Relaxed surfaces of KCoMn2O6 (P-31m)

Miller indices refer to the conventional cell with roughly a = 4.9 Å, c = 6.4 Å. A slab's termination, or an adsorbate's site, needn't be the most stable one. Unless it was free, the lattice is the bulk crystal's, which may come from another functional.

A (0001) slab (4 Co, 4 K, 8 Mn and 24 O atoms, net moment 24 μB), relaxed in r2SCAN+U:
40
Lattice="4.9084 0 0 0 8.5016 0 0 0 28.3843" pbc="T T F"
K 4.898 0 8.054
O 3.266 0 10.015
O 0.823 1.408 10.014
O 3.28 2.801 9.995
O 0.795 4.251 9.992
O 3.28 5.701 9.995
O 0.823 7.094 10.014
Co 2.45 4.251 10.939
Co 0.003 0 11.021
Mn 2.459 1.425 11.004
Mn 4.903 2.842 10.97
Mn 4.903 5.66 10.97
Mn 2.459 7.077 11.004
O 1.636 2.84 11.949
O 4.09 4.251 11.94
O 1.636 5.661 11.949
O 1.645 0 11.99
O 4.084 1.432 11.982
O 4.084 7.07 11.982
K 4.892 0 14.215
K 2.471 4.251 14.17
O 3.273 0 16.444
O 0.818 1.41 16.435
O 3.278 2.819 16.403
O 0.809 4.251 16.394
O 3.278 5.683 16.403
O 0.818 7.091 16.435
Co 0.004 0 17.445
Mn 2.46 1.409 17.414
Mn 4.904 2.826 17.381
Co 2.452 4.251 17.363
Mn 4.904 5.676 17.381
Mn 2.46 7.093 17.414
O 1.659 0 18.392
O 4.083 1.45 18.389
O 1.631 2.843 18.371
O 4.096 4.251 18.369
O 1.631 5.658 18.371
O 4.083 7.052 18.389
K 2.465 4.251 20.33

A (0001) slab (2 Co, 2 K, 4 Mn and 12 O atoms, net moment 11.5 μB), relaxed in r2SCAN+U with the first 7 atoms held:
20
Lattice="4.9084 0 0 -2.4542 4.2508 0 0 0 26.1588" pbc="T T F"
K 0 0 11.967
O 3.264 0 14.192
O 0.822 1.424 14.192
O -1.632 2.827 14.192
Co 0 0 15.173
Mn 2.454 1.417 15.173
Mn 0 2.834 15.173
O 3.271 0 7.912
O 0.818 1.418 7.912
O -1.636 2.833 7.912
Co 0 0 8.833
Mn 2.454 1.417 8.847
Mn 0 2.834 8.847
O 1.63 0 9.842
O -0.815 1.411 9.842
O 1.639 2.84 9.842
O 1.641 0 16.178
O -0.821 1.421 16.178
O 1.634 2.829 16.178
K 0 0 18.178
